Relaxed structures from a DFT study of O on Cl's site in free-standing monolayer ZrNCl (β)

They can include metastable forms and reference structures, such as a clean host or a free molecule. Learned potentials proposed many of the starting structures, and made any amorphous part.

A slab (Cl53N54OZr54, charge +1), relaxed in rev-vdW-DF2:
162
Lattice="16.242 9.3773 0 -16.242 9.3773 0 0 0 22" pbc="T T F"
Cl -0.09 2.135 7.692
Cl 1.823 5.231 7.845
Cl -12.577 11.436 7.837
Cl -1.814 17.686 7.845
Cl 1.855 17.677 7.837
Cl -5.441 5.225 7.912
Cl -1.83 5.239 7.857
Cl 5.421 5.17 7.901
Cl -9.061 5.26 7.944
Cl -7.281 8.342 7.944
Cl -3.638 8.349 7.899
Cl 7.202 8.328 7.897
Cl 10.781 8.31 7.867
Cl -0.001 8.389 7.867
Cl 3.622 8.354 7.886
Cl -5.439 11.448 7.916
Cl -1.807 11.48 7.897
Cl 1.824 11.496 7.903
Cl 5.413 11.49 7.916
Cl 8.997 11.479 7.899
Cl 12.595 11.468 7.857
Cl -7.239 14.553 7.903
Cl -3.619 14.567 7.886
Cl 0.038 14.601 7.902
Cl -9.057 11.424 7.952
Cl 3.625 14.635 7.952
Cl -10.999 8.434 8.065
Zr 1.671 1.12 9.344
Zr -0.015 4.233 9.602
Zr 14.374 10.4 9.602
Zr -7.214 4.173 9.72
Zr -3.594 4.159 9.695
Zr 3.609 4.174 9.671
Zr -5.417 7.287 9.72
Zr -1.818 7.322 9.671
Zr 1.811 7.327 9.659
Zr 5.414 7.294 9.692
Zr 9.009 7.284 9.69
Zr -7.231 10.411 9.734
Zr -3.619 10.424 9.704
Zr 0.001 10.436 9.69
Zr 3.616 10.434 9.702
Zr 7.21 10.425 9.704
Zr 10.796 10.416 9.671
Zr -9.021 13.531 9.714
Zr -5.423 13.532 9.702
Zr -1.805 13.545 9.692
Zr 1.818 13.55 9.714
Zr 5.415 13.56 9.734
Zr -3.635 16.649 9.659
Zr -0.005 16.668 9.671
Zr -9.035 7.3 9.772
Zr -10.866 10.444 9.82
Zr 3.568 16.691 9.82
N 0.001 0.05 10.041
N 1.762 3.101 10.04
N -5.403 3.129 10.145
N -1.755 3.097 10.087
N -3.607 6.24 10.145
N 3.606 6.242 10.121
N -0.001 6.313 10.085
N 12.579 9.348 10.085
N -1.808 9.397 10.145
N 1.809 9.401 10.141
N 9.005 9.37 10.145
N -5.432 15.613 10.141
N -1.798 15.636 10.121
N 7.21 6.234 10.154
N -10.86 6.276 10.223
N -7.232 6.259 10.19
N -9.061 9.392 10.222
N -5.423 9.37 10.175
N 5.41 9.377 10.158
N -10.833 12.474 10.184
N -7.229 12.491 10.18
N -3.611 12.507 10.158
N 0.011 12.52 10.154
N 3.615 12.519 10.18
N 7.221 12.514 10.175
N 1.828 15.648 10.184
N -12.954 9.563 10.402
N -13.962 10.145 11.433
N 0.038 4.252 11.741
N 14.384 10.344 11.742
N -3.533 4.123 11.842
N 3.609 4.155 11.818
N -1.805 7.302 11.846
N 1.818 7.308 11.833
N 10.82 10.415 11.846
N -3.616 16.652 11.833
N 0.011 16.677 11.818
N -7.189 4.157 11.886
N 7.198 4.155 11.888
N -9.016 7.289 11.933
N -5.39 7.273 11.886
N 5.404 7.285 11.861
N 9.014 7.287 11.862
N -7.211 10.41 11.906
N -3.608 10.423 11.876
N 0.001 10.431 11.862
N 3.612 10.428 11.876
N 7.216 10.416 11.876
N -5.421 13.539 11.876
N 5.426 13.543 11.906
N -1.803 13.558 11.861
N 1.805 13.569 11.888
N -12.611 7.324 11.964
N -10.844 10.386 11.964
Zr -0.002 0.062 12.195
Zr -1.652 3.038 12.244
Zr 1.75 3.097 12.195
Zr -5.359 3.114 12.31
Zr -3.572 6.21 12.31
Zr 3.597 6.241 12.294
Zr 7.21 6.25 12.324
Zr 10.822 6.247 12.316
Zr 0.01 6.283 12.273
Zr -5.391 9.362 12.344
Zr -1.801 9.382 12.32
Zr 1.806 9.385 12.316
Zr 5.41 9.372 12.329
Zr 9.022 9.372 12.32
Zr 12.611 9.354 12.273
Zr -7.219 12.502 12.35
Zr -3.607 12.51 12.329
Zr -0.003 12.511 12.324
Zr 3.61 12.504 12.35
Zr 7.243 12.491 12.344
Zr -1.801 15.645 12.295
Zr 5.395 3.14 12.358
Zr -7.187 6.233 12.356
Zr -8.985 9.371 12.389
Zr 1.783 15.638 12.359
Zr 5.438 15.598 12.389
Zr -12.502 9.302 12.658
O 0.28 1.922 13.016
Cl 1.779 5.142 14.048
Cl 14.483 8.391 14.048
Cl -3.498 2.044 14.071
Cl -1.714 5.134 14.071
Cl -5.353 5.175 14.121
Cl 5.373 5.196 14.124
Cl 9.014 5.21 14.127
Cl -3.577 8.317 14.123
Cl 0.012 8.333 14.106
Cl 3.596 8.318 14.113
Cl 7.211 8.322 14.121
Cl 10.836 8.327 14.106
Cl 9.055 11.442 14.123
Cl -5.403 11.464 14.137
Cl -1.798 11.475 14.121
Cl 1.799 11.469 14.127
Cl 5.417 11.45 14.137
Cl -3.6 14.607 14.113
Cl -0.009 14.629 14.124
Cl 3.475 2.099 14.156
Cl -7.178 8.323 14.16
Cl -14.517 8.443 14.156
Cl -9.035 11.466 14.164
Cl 3.6 14.594 14.164
Cl 7.249 14.558 14.16
Cl -10.727 8.277 14.308

A slab (Cl53N54OZr54, net moment 1 μB), relaxed in r2SCAN+rVV10:
162
Lattice="16.2167 9.3627 0 -16.2167 9.3627 0 0 0 22" pbc="T T F"
Cl 0 2.078 7.862
Cl -5.399 5.196 7.909
Cl -1.809 5.208 7.891
Cl 1.809 5.208 7.892
Cl 5.399 5.196 7.909
Cl -10.775 8.3 7.883
Cl -7.191 8.315 7.904
Cl -3.605 8.33 7.9
Cl 3.604 8.331 7.9
Cl 7.191 8.315 7.904
Cl 10.774 8.299 7.882
Cl 0 8.364 7.883
Cl -12.601 11.442 7.892
Cl -9 11.437 7.9
Cl -5.405 11.442 7.906
Cl 5.405 11.442 7.906
Cl 9 11.438 7.9
Cl 12.602 11.443 7.891
Cl -1.805 11.459 7.904
Cl 1.805 11.46 7.904
Cl -7.221 14.551 7.903
Cl -3.611 14.557 7.899
Cl 0 14.572 7.91
Cl 3.611 14.558 7.9
Cl 7.22 14.552 7.904
Cl -1.805 17.672 7.892
Cl 1.805 17.672 7.893
Zr -3.579 4.145 9.725
Zr 3.579 4.145 9.726
Zr -7.193 4.152 9.709
Zr 0 4.182 9.67
Zr 7.193 4.152 9.709
Zr -8.995 7.272 9.704
Zr -5.392 7.272 9.709
Zr -1.803 7.299 9.692
Zr 1.802 7.299 9.692
Zr 5.392 7.272 9.709
Zr 8.995 7.272 9.703
Zr -14.396 10.39 9.67
Zr -10.795 10.393 9.692
Zr -7.2 10.395 9.709
Zr -3.602 10.412 9.709
Zr 0 10.418 9.703
Zr 3.602 10.412 9.709
Zr 7.199 10.395 9.709
Zr 10.795 10.393 9.691
Zr 14.396 10.39 9.67
Zr -5.415 13.519 9.709
Zr -1.801 13.538 9.709
Zr 1.801 13.539 9.709
Zr 5.415 13.519 9.709
Zr -3.62 16.633 9.691
Zr 3.619 16.634 9.692
Zr 0 16.672 9.726
N 0 0.041 10.149
N -1.765 3.098 10.149
N 1.765 3.098 10.149
N 0 6.298 10.121
N -12.563 9.333 10.122
N 12.563 9.332 10.12
N -5.394 3.113 10.157
N 5.394 3.113 10.158
N -10.794 6.231 10.159
N -7.195 6.233 10.163
N -3.593 6.234 10.157
N 3.593 6.234 10.158
N 7.195 6.233 10.163
N 10.794 6.231 10.158
N -8.993 9.351 10.158
N -5.397 9.357 10.166
N -1.801 9.381 10.158
N 1.801 9.381 10.158
N 5.396 9.357 10.166
N 8.993 9.351 10.158
N -7.216 12.476 10.166
N -3.605 12.492 10.166
N 0 12.497 10.162
N 3.604 12.492 10.166
N 7.216 12.477 10.166
N -1.802 15.616 10.157
N 1.802 15.616 10.158
N 0 4.264 11.801
N -14.324 10.349 11.801
N 14.324 10.349 11.8
N -3.581 4.147 11.874
N 3.58 4.146 11.875
N -7.193 4.153 11.878
N 7.193 4.153 11.879
N -8.997 7.274 11.876
N -5.393 7.272 11.878
N -1.811 7.3 11.868
N 1.81 7.3 11.868
N 5.393 7.272 11.879
N 8.997 7.274 11.875
N -10.791 10.4 11.868
N -7.199 10.397 11.88
N -3.604 10.411 11.88
N 0 10.416 11.876
N 3.603 10.411 11.88
N 7.199 10.397 11.88
N 10.79 10.4 11.867
N -5.414 13.518 11.88
N -1.801 13.538 11.878
N 1.801 13.538 11.878
N 5.414 13.518 11.88
N -3.616 16.627 11.867
N 3.616 16.627 11.868
N 0 16.67 11.874
Zr 0 0.148 12.343
Zr -1.673 3.045 12.344
Zr 1.673 3.045 12.344
Zr -5.373 3.117 12.328
Zr 5.373 3.117 12.329
Zr -10.804 6.236 12.333
Zr -7.193 6.232 12.334
Zr -3.585 6.213 12.328
Zr 3.585 6.213 12.329
Zr 7.193 6.232 12.334
Zr 10.803 6.236 12.332
Zr 0 6.27 12.31
Zr -12.587 9.346 12.31
Zr 12.587 9.346 12.309
Zr -9.002 9.357 12.333
Zr -5.396 9.354 12.336
Zr -1.802 9.37 12.333
Zr 1.802 9.37 12.333
Zr 5.396 9.355 12.336
Zr 9.002 9.357 12.332
Zr -7.218 12.477 12.336
Zr -3.603 12.494 12.336
Zr 0 12.499 12.333
Zr 3.602 12.494 12.336
Zr 7.218 12.477 12.336
Zr -1.788 15.633 12.327
Zr 1.787 15.633 12.328
O -0.001 2.078 13.255
Cl -3.562 2.058 14.123
Cl 3.563 2.059 14.124
Cl -8.998 5.194 14.136
Cl -5.391 5.191 14.137
Cl -1.764 5.174 14.124
Cl 1.764 5.175 14.124
Cl 5.39 5.191 14.137
Cl 8.998 5.194 14.136
Cl -10.795 8.311 14.134
Cl -7.197 8.314 14.136
Cl -3.596 8.32 14.136
Cl 0 8.34 14.134
Cl 3.596 8.321 14.136
Cl 7.196 8.314 14.136
Cl 10.795 8.312 14.133
Cl -14.419 8.367 14.123
Cl 14.419 8.367 14.122
Cl -9.014 11.435 14.136
Cl -5.406 11.442 14.137
Cl 5.405 11.442 14.138
Cl 9.014 11.435 14.136
Cl -1.801 11.455 14.136
Cl 1.801 11.455 14.136
Cl -3.606 14.571 14.135
Cl 0 14.582 14.135
Cl 3.606 14.571 14.136

A slab (Cl53N54OZr54, net moment 1 μB), relaxed in rev-vdW-DF2:
162
Lattice="16.242 9.3773 0 -16.242 9.3773 0 0 0 22" pbc="T T F"
Cl 0 2.083 7.857
Cl -5.406 5.206 7.904
Cl -1.812 5.22 7.886
Cl 1.811 5.22 7.886
Cl 5.407 5.206 7.904
Cl -10.791 8.314 7.878
Cl -7.202 8.33 7.899
Cl -3.611 8.346 7.895
Cl 3.611 8.346 7.895
Cl 7.202 8.329 7.899
Cl 10.79 8.314 7.879
Cl 0 8.379 7.878
Cl -12.62 11.462 7.886
Cl -9.014 11.457 7.895
Cl -5.414 11.461 7.902
Cl -1.808 11.478 7.899
Cl 1.808 11.479 7.899
Cl 5.414 11.461 7.902
Cl 9.014 11.457 7.895
Cl 12.621 11.463 7.887
Cl -7.232 14.575 7.899
Cl -3.618 14.58 7.895
Cl 0 14.595 7.904
Cl 3.618 14.581 7.895
Cl 7.232 14.576 7.899
Cl -1.81 17.701 7.886
Cl 1.81 17.701 7.886
Zr -7.204 4.161 9.708
Zr -3.584 4.153 9.724
Zr 0.001 4.191 9.668
Zr 3.584 4.153 9.725
Zr 7.204 4.16 9.709
Zr -12.617 7.283 9.691
Zr -9.009 7.285 9.703
Zr -5.401 7.285 9.708
Zr -1.806 7.313 9.691
Zr 1.806 7.312 9.691
Zr 5.401 7.285 9.708
Zr 9.009 7.285 9.703
Zr 12.617 7.283 9.691
Zr -14.417 10.408 9.668
Zr -10.811 10.411 9.691
Zr -7.21 10.413 9.708
Zr -3.608 10.43 9.708
Zr 0 10.436 9.703
Zr 3.608 10.429 9.708
Zr 7.21 10.413 9.708
Zr 10.811 10.411 9.691
Zr 14.418 10.408 9.668
Zr -5.424 13.541 9.708
Zr 5.424 13.541 9.708
Zr -1.804 13.561 9.708
Zr 1.804 13.561 9.708
Zr 0 16.7 9.724
N 0 0.043 10.145
N -1.767 3.104 10.145
N 1.768 3.104 10.145
N 0 6.309 10.119
N -12.583 9.349 10.119
N 12.583 9.349 10.119
N -5.402 3.12 10.155
N 5.402 3.119 10.155
N -10.81 6.242 10.156
N -7.206 6.244 10.16
N -3.598 6.245 10.155
N 3.598 6.245 10.155
N 7.206 6.244 10.16
N 10.81 6.242 10.156
N -9.006 9.367 10.156
N -5.405 9.373 10.164
N -1.804 9.397 10.156
N 1.804 9.397 10.156
N 5.405 9.373 10.164
N 9.006 9.367 10.156
N -7.227 12.498 10.164
N -3.61 12.513 10.164
N 0 12.518 10.16
N 3.61 12.513 10.164
N 7.227 12.498 10.164
N -1.804 15.642 10.155
N 1.804 15.642 10.155
N 0.001 4.273 11.803
N -14.346 10.367 11.803
N 14.347 10.367 11.803
N -7.204 4.16 11.882
N -3.584 4.153 11.878
N 3.584 4.153 11.878
N 7.204 4.16 11.882
N -9.01 7.286 11.879
N -5.4 7.285 11.882
N -1.814 7.313 11.871
N 1.814 7.313 11.871
N 5.4 7.285 11.882
N 9.01 7.286 11.879
N -10.806 10.417 11.871
N -7.21 10.414 11.884
N -3.609 10.429 11.884
N 0 10.434 11.879
N 3.609 10.429 11.884
N 7.21 10.414 11.884
N 10.807 10.418 11.871
N -5.423 13.54 11.884
N 5.423 13.54 11.884
N -1.804 13.561 11.882
N 1.804 13.561 11.882
N -3.622 16.653 11.871
N 0 16.701 11.878
N 3.622 16.653 11.871
Zr 0 0.149 12.343
Zr -5.38 3.123 12.33
Zr -1.676 3.051 12.344
Zr 1.675 3.05 12.345
Zr 5.381 3.123 12.33
Zr -10.82 6.247 12.335
Zr -7.204 6.243 12.336
Zr -3.59 6.224 12.33
Zr 3.591 6.224 12.33
Zr 7.204 6.243 12.336
Zr 10.82 6.247 12.335
Zr 0 6.283 12.312
Zr -12.605 9.361 12.312
Zr -9.015 9.372 12.335
Zr -5.404 9.37 12.339
Zr -1.804 9.387 12.335
Zr 1.804 9.387 12.335
Zr 5.404 9.37 12.339
Zr 9.015 9.372 12.335
Zr 12.605 9.361 12.311
Zr -7.23 12.498 12.339
Zr -3.608 12.515 12.338
Zr 0 12.52 12.336
Zr 3.608 12.515 12.339
Zr 7.23 12.498 12.339
Zr -1.79 15.659 12.33
Zr 1.79 15.659 12.33
O 0.001 2.084 13.266
Cl -3.568 2.064 14.128
Cl 3.569 2.062 14.129
Cl -9.012 5.204 14.142
Cl -5.398 5.201 14.142
Cl -1.766 5.185 14.128
Cl 1.767 5.186 14.128
Cl 5.399 5.201 14.142
Cl 9.011 5.203 14.142
Cl -10.811 8.326 14.14
Cl -7.207 8.328 14.142
Cl -3.601 8.335 14.142
Cl 3.601 8.335 14.142
Cl 7.208 8.329 14.142
Cl 10.811 8.326 14.139
Cl -14.438 8.38 14.128
Cl 0 8.356 14.139
Cl 14.44 8.38 14.128
Cl -9.028 11.454 14.142
Cl -5.414 11.461 14.143
Cl -1.804 11.474 14.142
Cl 1.804 11.475 14.142
Cl 5.414 11.461 14.143
Cl 9.028 11.454 14.142
Cl -3.613 14.594 14.142
Cl 0 14.606 14.142
Cl 3.613 14.594 14.142

A slab (Cl53N54OZr54, charge -1), relaxed in rev-vdW-DF2:
162
Lattice="16.242 9.3773 0 -16.242 9.3773 0 0 0 22" pbc="T T F"
Cl -0.001 2.082 7.851
Cl -5.407 5.206 7.903
Cl -1.813 5.22 7.885
Cl 1.811 5.221 7.885
Cl 5.408 5.206 7.903
Cl -10.789 8.312 7.877
Cl -7.201 8.329 7.898
Cl -3.611 8.347 7.895
Cl 3.61 8.347 7.895
Cl 7.201 8.33 7.899
Cl 10.789 8.313 7.878
Cl -0.001 8.382 7.877
Cl -12.619 11.461 7.884
Cl -9.013 11.456 7.894
Cl -5.414 11.461 7.901
Cl -1.809 11.48 7.899
Cl 1.808 11.48 7.899
Cl 5.414 11.462 7.901
Cl 9.014 11.456 7.895
Cl 12.619 11.461 7.885
Cl -7.232 14.574 7.899
Cl -3.618 14.581 7.895
Cl 0 14.594 7.903
Cl 3.618 14.581 7.895
Cl 7.233 14.575 7.898
Cl -1.811 17.701 7.885
Cl 1.81 17.7 7.885
Zr -7.204 4.16 9.716
Zr -3.584 4.153 9.732
Zr 0 4.191 9.673
Zr 3.583 4.153 9.732
Zr 7.204 4.16 9.716
Zr -12.617 7.283 9.698
Zr -9.008 7.285 9.71
Zr -5.4 7.284 9.716
Zr -1.806 7.312 9.699
Zr 1.806 7.313 9.699
Zr 5.4 7.284 9.716
Zr 9.008 7.285 9.71
Zr 12.617 7.283 9.698
Zr -14.418 10.408 9.673
Zr -10.811 10.41 9.698
Zr -7.21 10.413 9.715
Zr -3.608 10.43 9.716
Zr 0 10.437 9.71
Zr 3.608 10.43 9.716
Zr 7.211 10.413 9.716
Zr 10.811 10.411 9.699
Zr 14.418 10.408 9.673
Zr -5.424 13.541 9.716
Zr 5.424 13.541 9.715
Zr -1.804 13.562 9.716
Zr 1.804 13.562 9.716
Zr 0 16.7 9.731
N 0 0.043 10.145
N -1.767 3.104 10.146
N 1.767 3.104 10.145
N 0 6.31 10.12
N -12.582 9.348 10.12
N 12.582 9.348 10.12
N -5.403 3.12 10.157
N 5.402 3.12 10.156
N -10.81 6.242 10.158
N -7.205 6.244 10.162
N -3.599 6.245 10.157
N 3.599 6.245 10.157
N 7.206 6.244 10.162
N 10.81 6.242 10.158
N -9.006 9.366 10.158
N -5.405 9.373 10.166
N -1.804 9.398 10.158
N 1.804 9.398 10.158
N 5.405 9.373 10.166
N 9.006 9.366 10.158
N -7.227 12.497 10.166
N -3.61 12.513 10.166
N 0 12.518 10.162
N 3.61 12.513 10.166
N 7.227 12.497 10.166
N -1.804 15.642 10.157
N 1.804 15.642 10.157
N 0 4.272 11.803
N -14.347 10.367 11.803
N 14.347 10.366 11.804
N -7.205 4.161 11.885
N -3.585 4.153 11.88
N 3.584 4.153 11.88
N 7.205 4.16 11.885
N -9.011 7.286 11.882
N -5.401 7.285 11.885
N -1.814 7.313 11.874
N 1.814 7.313 11.874
N 5.401 7.285 11.885
N 9.011 7.286 11.882
N -10.806 10.417 11.873
N -7.21 10.414 11.887
N -3.609 10.429 11.887
N 0 10.434 11.882
N 3.609 10.429 11.887
N 7.21 10.414 11.887
N 10.806 10.417 11.874
N -5.423 13.54 11.887
N 5.423 13.54 11.887
N -1.804 13.561 11.885
N 1.804 13.561 11.885
N -3.622 16.653 11.873
N 0 16.7 11.879
N 3.622 16.653 11.873
Zr 0 0.149 12.339
Zr -5.38 3.123 12.327
Zr -1.676 3.05 12.339
Zr 1.674 3.05 12.34
Zr 5.38 3.123 12.327
Zr -10.82 6.247 12.332
Zr -7.204 6.243 12.333
Zr -3.59 6.223 12.327
Zr 3.59 6.223 12.327
Zr 7.204 6.243 12.333
Zr 10.82 6.247 12.332
Zr 0 6.283 12.308
Zr -12.605 9.361 12.308
Zr -9.015 9.372 12.332
Zr -5.404 9.37 12.336
Zr -1.805 9.387 12.332
Zr 1.804 9.387 12.332
Zr 5.404 9.37 12.336
Zr 9.015 9.372 12.332
Zr 12.605 9.361 12.308
Zr -7.23 12.498 12.336
Zr -3.608 12.515 12.336
Zr 0 12.52 12.333
Zr 3.608 12.516 12.336
Zr 7.23 12.498 12.336
Zr -1.79 15.659 12.327
Zr 1.79 15.66 12.327
O 0 2.084 13.267
Cl -3.568 2.063 14.133
Cl 3.568 2.062 14.133
Cl -9.012 5.204 14.148
Cl -5.399 5.201 14.147
Cl -1.767 5.184 14.133
Cl 1.766 5.184 14.134
Cl 5.4 5.2 14.147
Cl 9.013 5.203 14.148
Cl -10.811 8.326 14.144
Cl -7.208 8.329 14.148
Cl -3.602 8.335 14.148
Cl 3.602 8.336 14.148
Cl 7.208 8.329 14.148
Cl 10.811 8.325 14.145
Cl -14.44 8.382 14.133
Cl -0.001 8.356 14.145
Cl 14.44 8.381 14.133
Cl -9.028 11.454 14.147
Cl -5.414 11.461 14.149
Cl -1.805 11.474 14.148
Cl 1.804 11.475 14.148
Cl 5.414 11.462 14.149
Cl 9.028 11.455 14.148
Cl -3.613 14.594 14.147
Cl 0 14.605 14.147
Cl 3.613 14.595 14.147
